Relaxed structures: amorphous Fe74W14B12

A learned potential made each cell by melting and quenching, and DFT then relaxed it at 0 K.

A cell of the glass, with its volume free (12 B, 74 Fe and 14 W atoms), relaxed in r2SCAN:
100
Lattice="10.5056 0 0 0 10.5056 0 0 0 10.5056" pbc="T T T"
Fe 5.769 3.432 0.09
B 6.105 5.73 0.189
Fe 3.922 5.7 0.279
B 1.567 1.685 0.421
Fe 3.311 8.249 0.563
Fe 1.505 5.402 0.837
B 10.09 6.789 0.826
B 7.538 8.782 0.754
Fe 3.623 1.53 0.922
W 9.787 9.104 1.016
Fe 7.853 0.335 1.088
Fe 8.319 2.653 1.266
Fe 7.837 6.72 1.3
Fe 9.596 4.768 1.463
W 5.352 9.661 1.544
Fe 0.022 1.234 1.622
Fe 1.265 7.674 1.944
Fe 5.766 1.978 2.017
Fe 6.752 4.562 2.012
Fe 2.02 10.417 2.035
Fe 1.773 3.22 2.08
Fe 4.199 4.019 2.064
W 5.251 6.844 2.141
Fe 2.9 5.985 2.808
Fe 7.84 8.871 2.848
Fe 9.594 7.104 2.888
Fe 3.224 8.515 2.925
B 3.519 2.302 3.091
Fe 8.903 0.748 3.17
Fe 9.944 2.983 3.332
Fe 4.172 0.405 3.36
W 0.661 5.178 3.525
Fe 6.675 0.463 3.562
Fe 1.476 1.473 3.75
W 0.074 9.522 3.65
Fe 7.6 2.85 3.755
Fe 8.515 5.073 3.787
Fe 7.033 6.906 3.805
Fe 5.462 8.784 3.966
Fe 5.488 4.989 4.189
Fe 5.348 2.536 4.291
Fe 3.163 4.038 4.42
Fe 1.062 7.415 4.529
Fe 3.812 7.057 4.747
W 2.615 9.734 4.991
Fe 3.317 1.794 5.243
Fe 9.092 7.431 5.208
Fe 8.185 9.734 5.171
Fe 9.765 1.3 5.301
Fe 0.927 3.241 5.34
B 6.606 3.705 5.565
W 5.344 0.06 5.698
B 10.227 5.592 5.665
Fe 1.982 5.59 5.862
Fe 7.102 5.687 5.892
Fe 7.297 1.667 5.964
W 8.923 3.672 6.008
Fe 6.386 7.986 6.01
B 2.133 7.95 6.151
Fe 0.114 9.332 6.242
Fe 1.383 0.903 6.394
Fe 5 2.777 6.66
W 4.472 5.594 6.686
Fe 4.12 8.441 6.797
B 7.152 9.967 6.973
W 2.625 3.299 7.308
W 0.419 7.06 7.319
Fe 3.633 0.567 7.35
B 2.713 6.938 7.409
Fe 8.357 8.264 7.353
Fe 8.997 0.318 7.463
Fe 0.389 4.534 7.455
Fe 8.719 5.798 7.603
Fe 10.415 2.244 7.702
Fe 6.891 3.882 7.726
Fe 6.225 1.01 8.008
Fe 2.14 9.192 7.972
B 0.543 0.167 8.123
Fe 5.822 9.071 8.23
W 6.411 6.52 8.341
B 9.118 3.912 8.364
Fe 2.23 5.43 8.728
Fe 4.774 4.573 8.843
Fe 10.171 9.002 8.796
Fe 1.99 1.429 8.938
Fe 3.983 7.286 8.946
Fe 4.41 2.165 8.995
W 8.085 2.118 9.227
Fe 7.774 9.795 9.39
Fe 4.031 10.084 9.526
Fe 10.167 5.632 9.558
Fe 8.631 7.453 9.703
Fe 10.006 0.737 9.871
Fe 7.897 4.691 10.024
Fe 1.172 7.461 9.967
W 0.087 3.262 10.071
Fe 2.79 3.491 10.189
Fe 1.541 9.975 10.283
Fe 5.951 0.968 10.352
Fe 5.886 7.896 10.373

A cell of the glass, with its volume free (12 B, 74 Fe and 14 W atoms), relaxed in r2SCAN:
100
Lattice="10.5447 0 0 0 10.5447 0 0 0 10.5447" pbc="T T T"
Fe 9.15 0.512 0.082
Fe 5.215 9.556 0.379
Fe 3.903 7.302 0.605
W 1.008 7.756 0.554
B 5.243 1.178 0.716
Fe 10.286 5.227 0.693
B 8.077 6.203 0.871
Fe 0.794 10.349 1.025
W 4.375 4.92 1.073
Fe 3.894 2.521 1.345
Fe 6.401 2.923 1.437
Fe 6.906 0.163 1.547
Fe 3.455 0.286 1.66
Fe 10.377 2.277 1.662
Fe 1.912 3.823 1.729
W 7.035 8.096 1.816
B 1.897 1.71 1.912
Fe 9.183 9.631 1.969
Fe 8.556 4.211 2.106
Fe 2.789 8.673 2.1
Fe 1.889 6.291 2.29
Fe 9.534 6.783 2.285
Fe 8.275 1.623 2.638
W 6.608 5.654 2.646
Fe 0.609 8.581 3.047
Fe 5.003 9.091 3.016
Fe 5.477 1.198 3.132
Fe 0.045 4.726 3.184
Fe 4.401 6.7 3.214
Fe 1.191 0.286 3.299
Fe 4.533 3.967 3.355
Fe 6.834 3.424 3.747
Fe 7.203 9.92 3.747
W 3.117 1.956 3.87
Fe 0.84 2.61 3.866
Fe 8.973 8.29 3.938
Fe 2.436 4.875 4.104
Fe 2.538 7.62 4.31
Fe 3.223 10.084 4.293
W 9.549 0.266 4.497
Fe 9.151 2.971 4.494
W 8.336 5.566 4.722
W 0.322 6.635 4.835
W 6.613 7.592 4.8
Fe 7.204 1.377 4.972
B 4.449 7.973 5.005
Fe 5.087 2.523 5.315
Fe 0.981 9.406 5.332
Fe 5.201 5.272 5.385
Fe 5.305 10.136 5.492
Fe 0.406 4.246 5.763
Fe 2.771 3.432 5.961
Fe 7 3.613 6.086
Fe 0.981 1.722 6.246
Fe 2.844 6.118 6.233
Fe 9.125 8.165 6.161
Fe 3.061 8.837 6.318
Fe 7.541 9.895 6.32
B 8.945 3.994 6.391
Fe 3.687 1.091 6.589
Fe 8.932 1.881 6.723
B 0.911 5.874 7.037
Fe 10.062 10.248 7.017
Fe 9.342 5.955 7.081
Fe 0.712 7.932 7.12
W 5.091 7.672 7.189
W 6.372 1.392 7.458
Fe 4.594 3.482 7.585
Fe 6.451 5.507 7.645
Fe 7.549 7.673 7.801
W 1.95 10.438 7.89
B 2.468 2.205 8.08
Fe 10.126 3.871 8.103
Fe 2.085 4.567 8.074
B 3.918 9.455 8.19
Fe 7.683 3.565 8.333
B 9.532 7.941 8.29
Fe 5.961 9.644 8.508
W 2.592 7.503 8.619
Fe 8.394 9.836 8.638
Fe 10.522 1.449 8.744
B 8.385 1.524 8.723
Fe 4.403 5.645 9.011
Fe 0.289 6.373 9.021
Fe 4.206 1.04 9.17
Fe 8.533 5.771 9.348
Fe 0.295 9.293 9.305
B 4.549 8.226 9.382
Fe 5.594 3.102 9.717
Fe 3.204 3.402 9.779
Fe 6.798 0.959 9.915
Fe 6.427 7.402 9.859
Fe 0.776 3.465 10.044
Fe 2.849 9.481 10.209
Fe 1.979 1.371 10.298
Fe 2.194 5.569 10.416
Fe 8.984 7.936 10.431
B 7.381 9.448 10.445
W 8.685 3.012 10.472
Fe 6.616 5.066 10.529

A cell of the glass, with its volume free (12 B, 74 Fe and 14 W atoms), relaxed in r2SCAN:
100
Lattice="10.5295 0 0 0 10.5295 0 0 0 10.5295" pbc="T T T"
Fe 4.039 2.06 0.033
Fe 0.905 9.992 0.027
Fe 10.176 7.89 0.097
Fe 2.061 3.53 0.176
Fe 5.077 7.526 0.605
Fe 0.158 1.696 0.694
Fe 10.065 3.886 1.123
Fe 6.653 9.506 1.141
W 6.127 3.08 1.181
W 1.269 5.974 1.251
Fe 2.563 0.8 1.538
Fe 3.949 4.866 1.509
B 3.193 7.052 1.611
Fe 6.455 5.614 1.701
Fe 8.964 6.283 1.721
W 8.091 1.185 1.803
Fe 5.222 0.649 1.911
Fe 1.443 8.631 1.874
Fe 9.164 9.021 1.993
Fe 3.893 9.037 2.177
Fe 0.382 0.197 2.445
Fe 1.581 3.215 2.511
Fe 3.919 2.658 2.596
Fe 8.017 3.94 2.583
Fe 6.936 7.793 2.594
B 0.197 7.262 2.829
Fe 9.875 2.405 3.1
Fe 10.363 5.194 3.229
Fe 4.774 6.804 3.178
B 2.308 9.888 3.319
B 5.477 9.424 3.46
Fe 2.391 7.444 3.649
Fe 7.394 10.022 3.605
Fe 6.159 1.88 3.749
Fe 5.416 4.308 3.757
Fe 3.883 0.59 3.866
Fe 2.892 5.002 3.877
Fe 7.281 5.851 3.964
W 8.988 7.669 4.246
Fe 0.585 9.013 4.231
Fe 9.459 0.296 4.292
Fe 1.413 1.278 4.338
B 9.352 3.874 4.327
Fe 0.901 3.802 4.817
Fe 3.871 8.956 4.767
Fe 7.51 3.447 4.925
Fe 0.826 6.346 5.038
Fe 3.349 2.81 5.052
W 6.292 8.052 5.197
Fe 5.673 0.061 5.531
Fe 7.755 1.194 5.629
Fe 8.979 5.396 5.604
Fe 4.204 6.593 5.599
Fe 9.715 2.453 5.737
B 4.558 4.5 5.696
Fe 8.626 9.475 6.076
Fe 6.497 5.335 6.236
Fe 2.597 4.759 6.332
W 2.047 8.4 6.3
Fe 0.513 10.455 6.274
W 3.117 0.548 6.405
B 7.94 7.193 6.382
W 5.567 2.617 6.469
Fe 10.072 7.508 6.761
W 1.357 2.46 6.941
B 1.546 6.363 7.014
Fe 4.747 8.963 7.156
W 10.523 4.805 7.298
W 8.056 3.291 7.525
Fe 9.473 1.011 7.671
Fe 4.589 4.918 7.823
W 7.054 0.606 7.94
Fe 3.345 6.985 7.919
Fe 6.058 7.019 7.967
Fe 8.391 6.023 8.085
Fe 3.456 2.783 8.158
Fe 8.177 8.515 8.196
B 6.675 4.848 8.3
Fe 4.624 0.703 8.355
Fe 0.054 9.405 8.385
Fe 2.627 9.492 8.457
Fe 2.059 4.742 8.676
Fe 1.031 7.162 8.813
Fe 5.873 2.965 9.071
Fe 10.494 3.066 9.214
B 4.312 8.197 9.229
Fe 2.01 1.184 9.262
Fe 6.137 9.157 9.306
B 10.301 0.848 9.449
B 4.014 4.074 9.775
Fe 8.407 1.986 9.894
Fe 10.178 5.527 9.859
Fe 5.658 5.368 10.015
Fe 3.428 6.079 10.067
Fe 8.671 10.05 10.173
Fe 6.294 0.873 10.306
W 7.971 4.466 10.283
Fe 2.522 8.18 10.402
W 7.642 7.326 10.456
Fe 4.146 10.047 10.451

A cell of the glass, with its volume free (12 B, 74 Fe and 14 W atoms), relaxed in r2SCAN:
100
Lattice="10.5332 0 0 0 10.5332 0 0 0 10.5332" pbc="T T T"
W 6.247 1.096 0.008
Fe 1.154 0.842 0.199
B 1.003 4.318 0.207
Fe 10.102 2.672 0.258
W 2.649 9.482 0.266
Fe 8.286 6.783 0.455
Fe 3.708 2.084 0.583
Fe 5.788 3.511 0.566
W 3.283 4.68 0.855
Fe 5.796 5.901 0.978
Fe 1.99 7.136 1.123
Fe 9.444 4.708 1.286
Fe 4.718 10.244 1.262
B 7.373 4.694 1.378
Fe 6.109 8.296 1.497
Fe 7.893 2.608 1.559
Fe 1.494 2.749 1.686
B 4.123 6.791 1.698
Fe 10.275 7.071 2.012
W 8.798 8.973 1.987
Fe 10.202 0.815 2.103
Fe 1.128 5.059 2.23
Fe 0.907 9.318 2.239
Fe 7.238 0.321 2.349
Fe 2.777 0.592 2.438
Fe 3.289 8.468 2.63
W 5.325 1.8 2.705
Fe 5.747 4.383 2.932
W 7.706 6.473 2.852
B 8.107 4.224 3.039
Fe 9.97 3.011 3.134
Fe 3.288 3.236 3.232
Fe 3.257 5.759 3.178
Fe 5.294 7.046 3.511
Fe 5.041 9.761 3.535
Fe 9.781 5.496 3.742
Fe 1.219 1.477 3.947
Fe 1.45 7.04 3.868
Fe 7.622 2.476 4.091
W 7.291 8.778 4.202
W 9.15 0.227 4.301
Fe 9.954 8.183 4.352
Fe 1.82 9.668 4.432
Fe 1.245 4.431 4.575
Fe 3.677 0.77 4.71
Fe 7.002 4.897 4.894
B 8.441 6.614 5.028
Fe 6.489 0.72 5.07
Fe 3.515 7.894 5.081
W 5.221 2.978 5.207
Fe 9.166 3.901 5.32
W 4.191 5.347 5.362
Fe 2.691 2.853 5.496
B 1.289 8.118 5.693
Fe 0.041 2.172 5.773
Fe 6.318 6.951 5.788
Fe 10.442 6.311 5.884
Fe 5.359 9.314 5.909
Fe 0.16 10.187 6.217
B 7.655 9.936 6.273
Fe 8.465 8.037 6.472
Fe 8.542 1.301 6.598
Fe 2.205 6.396 6.687
Fe 4.554 1.202 6.88
Fe 7.082 3.076 6.854
Fe 2.749 9.37 6.859
W 1.981 1.34 7.147
W 0.859 4.057 7.149
Fe 8.542 5.287 7.125
B 9.263 3.204 7.336
Fe 5.82 5.063 7.281
Fe 0.163 8.155 7.377
Fe 3.474 3.765 7.544
Fe 4.433 7.313 7.644
B 7.101 6.684 7.691
Fe 6.698 8.683 7.836
B 4.753 9.759 7.798
Fe 6.578 0.514 7.976
B 0.242 6.08 8.047
Fe 8.968 9.914 8.139
Fe 10.285 1.69 8.352
Fe 5.489 2.794 8.695
Fe 8.885 7.188 8.739
Fe 0.96 10.128 8.727
B 3.535 9.001 8.785
Fe 3.656 0.644 9.047
W 1.85 7.65 8.965
Fe 8.039 2.554 9.084
Fe 9.867 4.374 9.143
Fe 2.104 5.251 9.162
Fe 4.642 5.017 9.325
Fe 7.286 4.839 9.436
Fe 1.913 2.799 9.47
Fe 6.302 7.035 9.561
Fe 5.321 9.315 9.717
Fe 7.629 9.08 10.13
Fe 4.01 7.232 10.247
Fe 0.175 6.244 10.312
Fe 10.342 8.742 10.423
W 8.911 0.543 10.486
